Relaxed structures: InAs0.25P0.75/In0.8125Al0.1875As on InAs0.625P0.375(001)

Each layer is strained to the substrate's lattice, and an alloy is one quasirandom cell.

Bulk InAs0.25P0.75, strained in its (001) plane (4 As, 16 In and 12 P atoms), relaxed in r2SCAN+rVV10:
32
Lattice="8.5008 0 0 0 8.5008 0 0 0 11.6973" pbc="T T T"
In 4.292 8.451 0.72
In 8.458 8.457 0.73
In 4.253 4.301 0.756
In 8.498 4.294 0.766
P 2.132 4.274 2.203
P 6.369 4.272 2.206
As 2.131 8.482 2.205
P 6.369 8.479 2.209
In 6.335 2.127 3.622
In 2.167 2.169 3.658
In 2.127 6.336 3.714
In 6.373 6.373 3.678
P 4.26 2.132 5.132
As 8.493 2.131 5.128
P 4.258 6.369 5.131
P 8.492 6.369 5.127
In 4.256 4.258 6.579
In 8.496 4.296 6.614
In 0.001 8.453 6.604
In 4.25 8.493 6.569
P 2.134 4.273 8.03
P 6.367 4.273 8.029
P 2.134 8.477 8.029
P 6.367 8.477 8.028
In 2.125 2.124 9.432
In 6.376 2.13 9.422
In 2.131 6.376 9.513
In 6.37 6.369 9.503
As 4.256 2.134 10.958
As 8.495 2.134 10.959
P 4.257 6.367 10.95
P 8.494 6.367 10.952

A superlattice of the two layers (5 Al, 30 As, 43 In and 18 P atoms), relaxed in r2SCAN:
96
Lattice="8.5008 0 0 0 8.5008 0 0 0 35.5371" pbc="T T T"
In 4.314 8.462 0.706
In 8.435 8.475 0.683
In 4.271 4.289 0.756
In 8.478 4.274 0.761
P 2.129 4.28 2.178
P 6.37 4.262 2.226
As 2.122 8.473 2.158
P 6.377 8.487 2.211
In 6.336 2.123 3.638
In 2.166 2.163 3.631
In 2.124 6.341 3.696
In 6.376 6.376 3.678
As 0.003 2.128 5.127
P 4.248 2.128 5.128
P 4.254 6.372 5.121
P 8.497 6.37 5.124
In 4.253 4.259 6.576
In 8.499 4.297 6.612
In 0.004 8.451 6.605
In 4.247 8.491 6.568
P 2.132 4.274 8.035
P 6.368 4.273 8.03
P 2.133 8.476 8.032
P 6.368 8.477 8.027
In 2.123 2.122 9.436
In 6.378 2.127 9.427
In 2.128 6.378 9.519
In 6.372 6.371 9.509
As 4.255 2.131 10.96
As 8.496 2.124 10.971
P 4.254 6.37 10.953
P 8.496 6.377 10.969
In 4.287 8.451 12.427
In 0.002 4.293 12.466
In 4.248 4.301 12.452
In 8.461 8.458 12.469
P 2.132 4.267 13.908
P 6.368 4.272 13.89
As 2.149 8.489 13.95
P 6.349 8.48 13.932
In 6.311 2.146 15.325
In 2.194 2.188 15.404
In 2.148 6.318 15.433
In 6.354 6.355 15.382
As 8.471 2.121 16.822
P 8.486 6.376 16.804
P 4.287 2.241 16.909
P 4.267 6.262 16.886
Al 4.283 4.273 18.231
In 4.275 8.486 18.226
In 8.464 4.302 18.279
In 8.472 8.444 18.302
As 2.238 4.259 19.619
As 6.257 4.358 19.739
As 2.153 8.497 19.754
As 6.339 8.394 19.856
In 2.172 2.17 21.214
In 6.335 2.16 21.223
In 2.175 6.335 21.23
Al 6.327 6.34 21.239
As 8.404 6.361 22.602
As 0.006 2.132 22.69
As 4.35 6.271 22.743
As 4.25 2.226 22.818
Al 4.267 4.265 24.204
In 8.487 4.269 24.195
In 4.264 8.482 24.207
In 8.485 8.476 24.195
As 6.274 4.25 25.636
As 2.228 4.263 25.611
As 2.132 8.495 25.731
As 6.367 0.001 25.758
In 2.168 2.167 27.232
In 6.338 2.167 27.239
In 2.167 6.339 27.226
In 6.335 6.335 27.233
As 8.495 2.143 28.726
As 0.002 6.357 28.701
As 4.249 6.273 28.833
As 4.262 2.229 28.859
In 8.476 8.486 30.237
Al 4.264 4.268 30.276
In 8.484 4.264 30.267
In 4.27 8.487 30.274
As 2.223 4.249 31.67
As 6.276 4.35 31.738
As 2.112 0.007 31.754
As 6.384 8.405 31.84
In 6.361 2.159 33.233
Al 6.365 6.347 33.221
In 2.134 6.355 33.243
In 2.142 2.151 33.256
As 8.389 6.34 34.657
As 4.362 6.364 34.667
As 4.261 2.136 34.792
As 8.492 2.155 34.758
